Relaxed structures: amorphous SiO2/HfO2 with an oxide layer of 75% Ti and 25% Nd

Each slab has the added oxide between SiO2 below and HfO2 above. Learned potentials melted, quenched and relaxed it. DFT then relaxed only its middle, for up to 12 steps.

A slab (Hf24Nd2O111Si24Ti6), relaxed in r2SCAN:
167
Lattice="10.5 0 0 0 10.5 0 0 0 29" pbc="T T F"
O 4.976 3.59 5.202
O 7.311 4.863 5.253
O 5.118 6.359 5.262
O 6.064 8.851 5.314
O 5.819 0.955 5.403
O 8.28 0.032 5.535
O 8.697 2.614 5.508
O 0.345 1.408 5.58
O 3.318 1.573 5.68
Si 5.746 4.946 5.718
O 3.46 8.271 5.917
Si 6.719 10.214 5.939
Si 4.845 2.131 5.954
O 9.864 5.05 6.011
Si 5.002 7.804 5.992
Si 9.296 1.217 6.084
Si 8.514 4.124 6.066
Si 1.825 1.175 6.258
O 1.703 10.051 6.264
O 1.164 7.209 6.469
Si 2.095 8.552 6.744
Si 0.31 5.913 7.043
O 5.679 4.941 7.351
O 1.847 2.175 7.546
O 5.481 2.404 7.464
O 7.958 3.794 7.562
O 5.318 7.782 7.592
O 6.62 9.999 7.576
O 9.252 0.925 7.713
O 1.253 4.799 7.775
Si 6.4 3.652 8.035
O 9.771 6.56 8.068
O 2.117 8.838 8.342
Si 1.799 3.466 8.524
Si 5.643 9.071 8.525
O 8.858 8.914 8.742
O 4.357 10.012 8.843
Si 8.957 0.043 9.048
O 3.13 4.024 9.29
Si 9.566 7.527 9.334
Si 2.906 9.688 9.479
O 6.452 3.584 9.598
O 0.826 2.828 9.718
O 2.302 0.634 9.903
O 7.771 0.733 9.943
O 6.116 8.476 9.942
O 10.279 0.235 9.98
O 0.485 7.763 10.053
Si 0.915 1.307 10.377
O 8.684 6.649 10.375
Si 3.274 4.749 10.765
O 2.545 6.197 10.843
O 2.855 8.742 10.775
Si 6.24 3.909 11.136
Si 1.725 7.606 11.123
O 4.815 4.658 11.265
Si 7.222 0.962 11.479
Si 6.291 8.876 11.517
O 9.958 4.613 11.616
O 7.349 4.884 11.745
Si 8.743 5.692 11.671
O 5.947 10.476 11.659
O 6.58 2.466 11.845
O 2.496 3.808 11.806
O 7.826 8.71 11.882
O 0.734 1.631 11.959
Ti 0.801 3.492 12.213
O 1.032 7.909 12.528
O 5.291 8.078 12.53
O 8.37 0.815 12.616
O 8.816 6.523 13.077
Nd 9.615 9.011 13.08
O 3.439 9.517 13.769
O 0.927 3.86 13.934
Si 4.676 8.46 13.99
Nd 7.785 2.316 14.302
O 6.469 5.59 14.388
O 5.682 2.061 14.789
Ti 8.112 6.176 14.792
O 4.126 7.162 14.819
O 5.862 9.094 14.925
Ti 2.416 10.398 14.946
O 8.618 4.459 15.184
O 8.687 8.152 15.19
O 0.007 6.205 15.282
O 0.525 9.898 15.258
O 3.08 1.636 15.363
O 9.898 2.302 15.379
Ti 0.015 4.312 15.416
Si 4.489 2.439 15.73
O 8.017 0.428 15.818
Hf 5.131 5.837 15.837
O 4.304 4.043 15.86
Hf 7.231 9.151 16.307
O 3.147 9.777 16.383
O 7.012 6.791 16.543
Hf 10.385 7.795 16.467
Hf 9.926 0.788 16.555
O 0.917 4.082 16.956
O 1.336 1.244 17.291
O 4.694 1.773 17.277
Ti 3.031 0.792 17.545
O 9.207 9.349 17.56
O 1.366 8.314 17.705
O 9.703 6.522 17.76
O 4.972 5.918 17.953
O 6.208 8.83 18.097
O 9.742 2.057 18.229
Hf 1.214 3.104 18.587
Hf 6.878 6.603 18.604
O 6.861 2.469 18.791
O 3.189 10.003 18.917
O 2.963 2.137 19.007
O 2.294 4.73 19.23
O 7.911 4.986 19.209
Hf 5.014 2.237 19.396
Ti 1.71 8.745 19.357
Hf 9.662 5.86 19.605
Hf 4.825 9.069 19.595
Hf 8.539 2.416 19.712
Hf 3.887 5.682 19.684
Hf 9.207 9.354 19.672
O 8.285 7.533 19.759
O 3.188 7.641 19.778
O 0.547 10.211 19.861
O 8.28 0.485 20.04
O 10.38 3.883 20.025
O 0.379 7.527 20.148
O 5.452 0.404 20.157
O 5.15 4.067 20.151
O 5.633 7.232 20.157
O 4.291 2.18 21.786
O 9.542 2.176 21.785
O 4.293 5.673 21.78
O 9.54 5.678 21.78
O 4.29 9.19 21.778
O 9.539 9.189 21.776
O 1.566 2.179 21.984
O 6.816 2.175 21.974
O 1.563 5.676 21.977
O 6.814 5.671 21.981
O 1.564 9.18 21.974
O 6.813 9.175 21.978
Hf 0.447 0.428 22.269
Hf 5.697 0.426 22.266
Hf 0.45 3.925 22.272
Hf 5.698 3.922 22.271
Hf 0.451 7.428 22.264
Hf 5.703 7.424 22.268
Hf 3.034 2.177 23.372
Hf 8.281 2.173 23.367
Hf 3.036 5.676 23.363
Hf 8.286 5.672 23.366
Hf 3.035 9.18 23.361
Hf 8.286 9.177 23.363
O 4.324 0.428 23.74
O 9.573 0.425 23.741
O 4.326 3.927 23.744
O 9.573 3.927 23.74
O 4.327 7.429 23.733
O 9.578 7.429 23.733
O 1.882 0.425 23.795
O 7.13 0.426 23.792
O 1.885 3.929 23.798
O 7.133 3.921 23.796
O 1.889 7.428 23.786
O 7.139 7.423 23.792

A slab (Hf24Nd2O111Si24Ti6), relaxed in r2SCAN:
167
Lattice="10.5 0 0 0 10.5 0 0 0 30" pbc="T T F"
O 4.485 0.013 5.201
O 4.401 7.62 5.263
O 4.502 2.638 5.747
O 2.312 8.982 5.841
Si 3.951 9.093 5.8
O 3.802 5.15 5.943
Si 5.057 1.201 6.198
O 6.688 1.162 6.363
Si 4.222 6.594 6.544
O 2.048 3.235 6.575
Si 3.596 3.694 6.591
O 0.42 6.954 6.978
Si 1.615 8.083 7.05
O 8.996 0.065 7.25
O 10.227 4.294 7.2
O 5.656 6.439 7.287
O 4.698 9.013 7.263
O 8.428 6.353 7.476
O 2.917 7.122 7.459
Si 7.608 0.792 7.679
O 4.47 0.941 7.715
Si 0.862 3.185 7.675
Si 9.959 5.845 7.717
O 0.477 1.61 7.858
O 0.916 9.347 7.851
Si 10.395 0.1 8.112
O 4.059 3.789 8.139
Si 6.963 6.134 8.179
Si 5.059 10.08 8.411
O 6.933 4.547 8.469
O 8.03 2.126 8.55
O 6.671 10.283 8.578
Si 5.462 3.877 9.034
O 1.39 3.783 9.102
O 10.215 5.782 9.332
O 6.92 7.022 9.511
O 10.053 0.054 9.709
O 5.941 2.491 9.778
O 4.294 9.865 9.809
Si 7.568 2.271 10.104
Si 0.934 5.008 10.086
O 4.854 4.581 10.374
O 2.017 6.196 10.408
O 7.761 0.818 10.835
O 8.564 8.717 10.758
O 8.315 3.403 10.909
Si 7.257 7.793 10.871
Si 8.993 10.271 10.885
O 6.061 8.764 11.254
Si 4.55 9.274 11.304
O 3.767 2.118 11.508
O 3.534 8.048 11.537
Si 4.67 3.486 11.573
O 0.645 4.391 11.587
Si 2.142 7.231 11.675
O 0.925 8.269 11.871
O 7.357 6.729 12.108
O 9.636 0.01 12.383
O 5.995 3.182 12.463
O 4.527 10.345 12.548
O 3.81 4.352 12.685
O 2.107 0.288 12.797
Si 3.385 1.287 12.897
Nd 8.145 4.081 13.033
Ti 1.88 4.407 12.963
O 2.238 6.296 13.028
Ti 0.929 9.515 13.294
O 2.275 2.594 13.584
Si 6.638 6.919 13.596
Si 9.018 0.539 13.868
O 6.069 5.434 13.868
O 5.562 8.092 13.865
O 7.481 0.062 13.989
O 9.126 2.139 14.096
O 4.449 1.534 14.198
Hf 5.126 3.634 14.35
O 7.949 7.226 14.532
O 1.692 8.599 14.508
Hf 5.604 10.13 14.528
O 0.975 4.459 14.577
O 10.196 10.261 14.72
O 6.822 3.074 15.046
Nd 3.247 7.106 15.134
O 9.049 4.617 15.256
Ti 2.02 3.188 15.426
O 3.546 4.208 15.416
O 4.024 9.337 15.6
O 1.495 1.612 16.143
Hf 8.434 2.854 16.11
Si 7.545 7.465 16.095
O 6.247 6.496 16.276
O 7.111 9.01 16.281
O 5.633 0.568 16.521
O 1.526 6.42 16.496
O 8.934 0.905 16.583
Ti 0.225 0.062 16.746
Hf 10.258 5.432 16.666
O 8.754 6.904 17.042
Ti 3.895 10.325 17.127
O 1.505 3.96 17.346
O 3.949 6.363 17.335
O 5.4 4.147 17.398
Si 5.451 5.755 17.479
O 9.987 9.165 17.502
O 2.079 9.864 17.55
Hf 7.357 0.11 17.619
O 9.31 3.885 17.677
O 7.234 2.326 17.797
O 3.478 1.689 17.981
O 0.342 1.191 18.3
Ti 1.682 2.314 18.285
Hf 2.288 5.853 18.404
O 4.438 9.311 18.498
O 0.202 6.228 18.618
Hf 5.267 2.563 18.695
O 6.168 6.253 18.824
Hf 9.406 7.798 18.942
O 7.638 9.101 19.014
O 6.159 0.738 19.307
Hf 8.307 3.397 19.412
Hf 2.31 9.316 19.502
O 2.502 7.373 19.587
O 3.644 4.672 19.718
O 0.297 8.825 19.976
O 1.433 3.024 20.056
O 6.345 3.574 20.11
O 9.091 1.858 20.241
Hf 5.817 9.397 20.161
O 9.174 4.838 20.312
O 4.213 2.099 20.571
Hf 5.333 5.746 20.56
O 1.619 0.357 20.681
O 3.873 9.601 20.936
O 9.123 7.268 20.996
O 6.322 7.675 21.013
Hf 0.21 1.798 21.382
Hf 2.894 3.56 21.491
O 4.035 6.571 21.762
Hf 10.287 5.366 21.88
Hf 5.586 1.916 21.994
Hf 10.254 8.784 21.983
O 6.439 10.277 22.03
O 6.534 5.351 22.071
O 1.894 5.148 22.174
Hf 2.798 0.057 22.41
O 9.988 3.481 22.456
Hf 7.66 7.1 22.491
O 9.946 0.313 22.552
O 2.045 1.985 22.582
O 7.467 2.188 22.747
O 4.679 3.608 22.684
O 1.512 9.112 22.713
O 0.426 7.022 22.961
Hf 2.517 7.18 22.965
O 8.602 8.779 23.108
O 4.514 0.799 23.233
O 8.723 5.522 23.197
Hf 5.553 9.364 23.647
Hf 8.236 0.437 23.668
Hf 5.321 5.322 23.707
O 3.634 8.913 23.665
O 6.119 7.392 23.817
Hf 8.36 3.564 23.882
O 3.567 6.053 24.209
O 6.706 4.323 24.681
O 8.958 1.909 24.786
O 6.793 10.245 24.837

A slab (Hf24Nd2O111Si24Ti6), relaxed in r2SCAN:
167
Lattice="10.5 0 0 0 10.5 0 0 0 29" pbc="T T F"
O 0.985 2.749 5.156
O 1.237 5.369 5.283
O 4.037 5.784 5.354
O 2.121 0.061 5.53
O 10.129 0.573 5.531
O 2.299 7.861 5.508
O 9.185 4.072 5.739
O 6.572 4.59 5.842
Si 2.515 6.272 5.831
O 8.583 8.67 5.835
Si 1.067 1.28 5.865
O 7.373 2.01 5.918
Si 0.334 4.105 5.853
O 6.233 7.219 5.902
Si 5.492 5.781 6.168
Si 7.741 3.559 6.37
Si 1.964 9.177 6.405
Si 9.562 9.841 6.443
O 6.373 9.893 6.375
Si 7.108 8.425 6.534
Si 7.122 0.737 6.933
O 0.416 9.106 6.955
O 1.441 1.63 7.434
O 2.531 6.176 7.448
O 8.574 0.166 7.46
O 0.587 4.054 7.454
O 5.068 5.57 7.728
O 2.905 9.26 7.731
O 7.752 3.458 8.025
O 3.155 3.699 7.998
O 7.347 8.009 8.094
O 6.284 1.317 8.19
Si 1.657 3.068 8.17
Si 3.575 5.255 8.283
Si 6.802 2.652 9.081
Si 2.524 9.053 9.282
O 1.789 7.651 9.619
O 1.426 10.155 9.649
O 1.465 2.712 9.715
Si 7.189 7.763 9.664
O 5.888 3.843 9.766
O 3.331 5.621 9.851
O 9.577 0.549 10.236
O 6.348 6.442 10.161
O 6.535 9.152 10.197
O 8.674 7.709 10.324
O 3.78 9.165 10.31
O 7.557 2.167 10.402
Si 2.308 6.58 10.705
Si 0.37 10.343 10.833
Si 6.153 4.991 10.923
O 3.594 1.515 10.969
Si 2.094 2.13 11.073
Ti 9.111 1.993 11.286
O 1.062 5.81 11.365
O 10.144 3.482 11.553
O 10.483 9.022 11.716
O 1.094 1.011 11.753
Si 9.058 8.217 11.817
Si 6.465 9.519 11.767
O 4.872 4.818 11.919
O 7.502 4.841 11.886
Si 3.865 8.74 11.9
O 5.854 0.495 12.048
O 3.008 7.373 11.97
O 2.231 3.371 12.086
Si 4.33 0.998 12.341
O 5.389 8.439 12.367
O 7.927 9.255 12.393
Ti 0.726 4.521 12.584
O 8.991 6.912 12.756
O 3.505 10.106 12.774
O 9.018 1.293 12.892
Ti 3.843 4.075 13.241
Si 8.305 5.485 13.158
O 4.295 2.22 13.41
O 9.642 4.749 13.838
O 2.107 4.808 13.889
Hf 9.909 0.569 14.492
O 7.402 5.529 14.493
O 4.585 5.011 14.59
O 10.014 9.08 14.606
O 1.175 1.042 15.023
O 2.125 8.153 15.086
Si 0.556 8.23 15.493
O 8.676 1.559 15.629
Nd 2.592 5.885 15.848
O 0.111 6.68 15.794
Hf 9.064 5.308 16.052
Hf 5.946 5.47 16.116
Nd 2.699 10.421 16.214
O 4.521 6.996 16.531
O 7.575 6.788 16.593
O 7.456 4.043 16.676
O 10.197 3.869 16.821
O 4.639 4.11 16.898
O 0.663 8.994 16.952
Ti 7.924 2.169 17.099
O 6.898 0.768 17.425
O 4.324 1.231 17.483
O 1.714 1.111 17.941
Ti 4.117 2.947 18.119
O 2.319 3.814 18.054
O 2.178 6.648 18.138
O 9.332 1.601 18.246
Hf 0.553 2.747 18.237
O 9.402 6.245 18.247
O 5.902 5.996 18.403
Hf 4.25 7.618 18.442
O 3.167 9.296 18.445
Hf 7.495 7.485 18.457
Hf 0.357 7.798 18.59
O 5.92 8.832 18.743
O 8.926 8.876 18.761
O 5.902 2.735 18.922
Hf 5.803 0.595 19.089
Hf 9.389 0.144 19.691
Hf 2.255 0.156 19.651
O 8.052 3.985 19.679
O 0.405 4.123 19.722
Hf 2.304 5.215 19.671
O 4.06 4.112 19.805
Hf 6.066 4.594 19.825
O 0.667 9.346 19.788
Ti 9.331 5.177 19.878
O 7.547 0.85 20.145
O 4.014 1.117 20.116
O 0.562 1.391 20.167
O 7.68 6.479 20.211
O 0.593 6.567 20.225
O 3.864 6.68 20.158
O 2.317 0.062 21.817
O 5.825 0.066 21.814
O 9.327 0.065 21.81
O 2.314 5.314 21.818
O 5.824 5.319 21.814
O 9.321 5.318 21.821
O 2.319 2.587 22.016
O 5.822 2.59 22.007
O 9.32 2.593 22.008
O 2.329 7.839 22.013
O 5.829 7.842 22.005
O 9.332 7.84 22.013
Hf 0.568 1.472 22.299
Hf 4.072 1.475 22.302
Hf 7.573 1.474 22.296
Hf 0.578 6.723 22.307
Hf 4.078 6.726 22.3
Hf 7.578 6.725 22.301
Hf 2.32 4.058 23.402
Hf 5.823 4.06 23.396
Hf 9.32 4.059 23.401
Hf 2.329 9.308 23.402
Hf 5.831 9.308 23.397
Hf 9.331 9.311 23.397
O 0.573 0.097 23.771
O 4.075 0.099 23.77
O 7.582 0.099 23.765
O 0.566 2.906 23.828
O 4.074 2.91 23.827
O 7.57 2.909 23.824
O 0.572 5.347 23.779
O 4.071 5.35 23.768
O 7.569 5.351 23.774
O 0.583 8.155 23.834
O 4.084 8.158 23.828
O 7.578 8.158 23.826

A slab (Hf24Nd2O111Si24Ti6), relaxed in r2SCAN:
167
Lattice="10.5 0 0 0 10.5 0 0 0 29" pbc="T T F"
O 5.09 1.649 5.218
O 2.459 2.173 5.233
O 3.092 10.142 5.2
O 7.808 2.2 5.482
O 2.63 7.328 5.507
Si 3.602 1.123 5.703
O 6.095 4.151 5.744
O 10.441 2.784 5.797
Si 6.279 2.517 5.934
O 2.141 4.635 5.891
O 9.418 0.23 5.961
O 0.182 6.115 5.953
Si 1.507 3.139 6.13
Si 3.26 8.761 6.05
Si 9.194 1.832 6.259
Si 1.749 6.162 6.283
O 4.846 8.746 6.274
O 8.343 5.433 6.39
O 9.32 8.074 6.517
Si 6.777 5.261 6.734
O 6.265 6.781 6.69
O 7.219 9.412 6.812
Si 9.443 6.507 6.889
Si 8.832 9.543 6.913
Si 6.088 8.315 7.18
O 3.617 1.126 7.334
O 6.202 2.205 7.533
O 2.619 8.9 7.528
O 1.699 2.822 7.725
O 8.988 1.961 7.884
O 1.749 6.509 7.89
O 6.53 4.688 8.234
Si 3.077 2.262 8.361
O 9.324 9.931 8.412
O 4.138 3.494 8.461
O 9.465 6.393 8.52
Si 5.746 3.326 8.611
Si 2.61 7.685 8.602
O 5.972 8.357 8.813
O 3.969 6.852 8.916
Si 9.222 0.899 9.077
O 1.358 7.998 9.664
O 2.894 1.597 9.803
Si 10.392 7.082 9.841
Si 5.159 7.441 9.846
O 0.04 1.199 9.971
O 7.951 0.912 10.096
O 6.055 2.863 10.116
O 9.345 8.13 10.621
O 5.921 6.285 10.654
O 4.413 8.448 10.836
O 0.326 6.024 10.959
Si 3.077 1.571 11.396
Si 0.193 1.017 11.587
Si 7.956 0.938 11.704
Si 5.684 2.843 11.68
O 3.893 0.259 11.803
O 4.08 2.742 11.894
Si 9.345 8.914 12.046
O 0.124 9.947 11.978
O 1.599 1.663 12.058
O 9.321 1.687 12.211
Si 6.241 5.794 12.176
Si 4.107 9.23 12.189
O 6.598 1.608 12.321
O 6.134 4.207 12.346
O 8.019 9.904 12.283
O 7.706 6.206 12.627
Nd 1.06 6.614 12.999
O 2.848 8.627 12.954
O 5.113 6.446 13.171
O 5.393 9.066 13.216
O 9.522 7.964 13.335
Si 5.417 7.681 14.189
O 10.04 5.51 14.297
Ti 8.366 6.375 14.353
O 1.236 8.145 14.656
O 6.874 7.721 14.822
Nd 6.562 0.175 14.893
Ti 2.909 9.121 14.912
O 4.031 0.183 14.995
O 5.402 2.559 15.014
O 10.331 0.238 15.135
O 7.389 5.13 15.347
O 4.215 7.856 15.264
O 0.148 3.324 15.579
O 7.815 2.192 15.66
Hf 10.37 8.867 15.859
Ti 6.541 3.427 16.136
O 9.169 7.038 16.114
Ti 4.106 1.728 16.203
Hf 9.757 1.689 16.245
Ti 10.482 4.976 16.175
O 8.283 9.6 16.176
O 2.793 2.845 16.256
O 1.539 6.091 16.366
O 1.985 9.688 16.357
O 5.851 0.239 17.201
O 9.078 4.655 17.405
Hf 7.701 6.264 17.386
O 5.279 2.672 17.497
O 6.341 4.831 17.621
O 0.65 1.435 17.796
O 0.498 8.358 17.768
O 3.293 0.963 17.908
O 8.609 1.139 17.899
O 0.919 4.433 17.974
O 6.652 7.952 17.963
Hf 7.507 9.927 17.979
Ti 2.135 6.135 18.077
Hf 2.269 2.853 18.283
Hf 2.33 9.616 18.349
O 3.394 4.865 18.366
O 3.288 7.692 18.372
O 8.851 6.458 19.15
Hf 4.973 1.111 19.269
Hf 5.192 4.276 19.281
Hf 9.939 1.224 19.446
Hf 9.964 4.538 19.384
Hf 5.131 8.101 19.379
O 8.971 9.675 19.444
Hf 10.071 8.047 19.495
O 3.896 9.793 19.601
O 3.739 2.727 19.667
O 8.975 2.935 19.697
O 1.02 6.367 19.73
O 6.32 9.862 19.795
O 6.266 2.682 19.895
O 0.984 2.788 19.904
O 5.814 6.23 19.859
O 1.03 9.816 19.856
O 5.096 1.043 21.512
O 10.347 1.048 21.5
O 5.092 4.538 21.514
O 10.342 4.544 21.5
O 5.093 8.034 21.513
O 10.344 8.046 21.502
O 2.376 1.043 21.696
O 7.625 1.041 21.705
O 2.372 4.547 21.698
O 7.619 4.538 21.713
O 2.374 8.046 21.698
O 7.622 8.04 21.709
Hf 1.259 2.794 21.979
Hf 6.508 2.788 22
Hf 1.258 6.295 21.982
Hf 6.508 6.289 22
Hf 1.259 9.795 21.982
Hf 6.511 9.79 21.996
Hf 3.842 1.041 23.093
Hf 9.1 1.042 23.091
Hf 3.841 4.542 23.094
Hf 9.1 4.539 23.092
Hf 3.841 8.041 23.094
Hf 9.098 8.041 23.092
O 2.695 2.794 23.509
O 5.138 2.788 23.473
O 7.952 2.788 23.525
O 10.395 2.794 23.457
O 2.695 6.296 23.513
O 5.138 6.287 23.473
O 7.953 6.293 23.522
O 10.394 6.293 23.458
O 2.695 9.793 23.516
O 5.137 9.791 23.463
O 7.952 9.793 23.522
O 10.393 9.797 23.457

A slab (Hf24Nd2O111Si24Ti6), relaxed in r2SCAN:
167
Lattice="10.5 0 0 0 10.5 0 0 0 29" pbc="T T F"
O 4.387 8.602 5.189
O 2.157 7.042 5.329
O 7.006 9.18 5.354
O 1.742 9.541 5.407
O 4.971 0.527 5.599
O 9.665 8.575 5.616
Si 2.89 8.423 5.764
Si 5.517 9.542 5.905
O 5.868 2.868 6.043
O 10.315 5.756 6.008
O 10.125 0.453 6.136
O 2.182 4.626 6.068
O 7.888 6.806 6.112
O 8.047 4.34 6.213
Si 8.16 8.385 6.187
Si 0.329 9.527 6.226
Si 1.388 6 6.306
O 3.144 2.26 6.351
Si 4.702 1.822 6.51
O 0.4 2.81 6.527
Si 8.85 5.644 6.677
Si 1.938 3.24 6.831
Si 7.188 3.207 6.935
Si 9.874 1.693 7.108
O 8.286 2.009 7.09
O 3.113 8.473 7.381
O 5.635 9.435 7.519
O 1.496 6.551 7.837
O 8.072 8.752 7.782
O 0.643 9.047 7.764
O 4.987 1.571 8.102
O 8.966 5.626 8.3
Si 1.843 8.073 8.305
O 1.97 3.516 8.416
O 6.578 3.609 8.405
O 10.328 1.296 8.593
Si 6.776 9.222 8.646
Si 5.44 2.777 9.151
O 6.893 7.569 9.308
O 4.274 3.825 9.406
Si 8.148 6.532 9.476
Si 2.818 3.198 9.8
O 2.369 8.423 9.751
Nd 3.87 10.124 9.803
O 6.209 10.029 9.872
O 2.95 1.619 10.028
Si 9.673 1.709 10.006
O 8.766 3.033 10.075
O 9.419 7.175 10.288
O 5.918 2.06 10.504
O 7.562 5.362 10.463
O 8.848 0.425 10.571
O 0.38 1.959 11.037
O 2.515 4.015 11.183
Si 8.349 4.156 11.193
O 1.445 10.022 11.68
O 9.629 4.707 12.004
Si 8.569 0.001 12.103
O 1.37 6.115 12.148
Hf 10.006 6.678 12.057
Si 0.816 0.943 12.187
O 8.35 8.907 12.217
Ti 6.257 2.119 12.261
O 7.337 3.576 12.336
Si 2.436 4.992 12.467
O 3.124 8.347 12.526
O 7.284 0.695 12.773
Si 1.695 8.987 12.918
O 9.911 0.463 12.986
O 1.956 1.603 13.018
O 3.771 5.812 13.012
O 4.687 2.091 13.07
O 5.605 7.707 13.167
O 0.326 8.185 13.274
O 8.361 6.514 13.443
Si 4.068 7.358 13.439
Ti 7.356 8.07 13.508
O 2.076 4.066 13.819
Hf 3.215 2.132 14.377
O 1.833 9.809 14.357
O 9.336 3.515 14.72
Ti 8.395 5.126 14.707
O 6.677 4.552 14.888
Ti 0.554 3.832 15.003
O 3.71 7.855 14.962
O 7.851 8.837 14.97
O 0.245 5.599 15.186
Nd 10.061 9.421 15.392
O 1.331 2.096 15.474
O 4.526 3.344 15.482
O 4.008 0.684 15.664
Ti 2.735 9.12 15.909
Si 5.543 4.488 16.026
O 8.233 6.154 16.165
O 1.303 7.912 16.217
O 4.946 5.931 16.396
O 7.009 1.409 16.892
Hf 4.935 1.763 17.029
O 0.821 4.04 16.984
Hf 0.974 6.064 17.021
O 1.767 10.419 17.147
O 9.724 0.487 17.281
Hf 1.009 1.831 17.402
O 3.116 2.653 17.489
O 5.939 3.793 17.485
O 9.362 8.494 17.51
O 3.393 8.662 17.6
Si 8.357 1.392 17.742
O 9.352 2.694 17.93
Hf 8 7.065 17.863
O 6.201 8.083 17.868
Hf 4.358 6.947 17.961
O 2.654 5.698 18.174
O 10.017 6.043 18.32
O 4.745 0.427 18.562
O 7.967 0.457 19.062
Hf 2.765 3.731 19.092
O 7.73 5.575 19.077
Hf 9.62 9.593 19.115
Hf 2.686 10.036 19.079
O 1.87 1.385 19.196
Hf 9.463 4.306 19.206
Hf 6.123 9.603 19.244
Ti 6.226 4.403 19.376
O 5.111 5.825 19.359
O 0.982 8.942 19.578
O 4.564 3.287 19.748
O 0.856 3.688 19.688
O 8.015 8.48 19.716
O 7.771 3.284 19.794
O 4.429 8.616 19.768
O 2.689 4.503 21.365
O 6.191 4.5 21.364
O 9.688 4.502 21.363
O 2.696 9.748 21.36
O 6.19 9.752 21.362
O 9.697 9.754 21.359
O 2.692 1.975 21.551
O 6.187 1.974 21.555
O 9.69 1.977 21.557
O 2.69 7.223 21.561
O 6.194 7.222 21.552
O 9.686 7.226 21.558
Hf 0.94 3.092 21.843
Hf 4.439 3.094 21.846
Hf 7.938 3.092 21.846
Hf 0.939 8.339 21.843
Hf 4.443 8.34 21.844
Hf 7.939 8.342 21.843
Hf 2.692 0.504 22.942
Hf 6.189 0.506 22.946
Hf 9.691 0.504 22.944
Hf 6.19 5.756 22.948
Hf 9.685 5.754 22.949
Hf 2.687 5.754 22.951
O 0.937 4.458 23.319
O 4.437 4.462 23.32
O 7.938 4.462 23.319
O 0.944 9.709 23.315
O 4.443 9.711 23.317
O 7.944 9.715 23.311
O 0.944 1.65 23.367
O 4.438 1.655 23.373
O 7.938 1.655 23.373
O 0.933 6.901 23.373
O 4.442 6.903 23.371
O 7.936 6.906 23.378
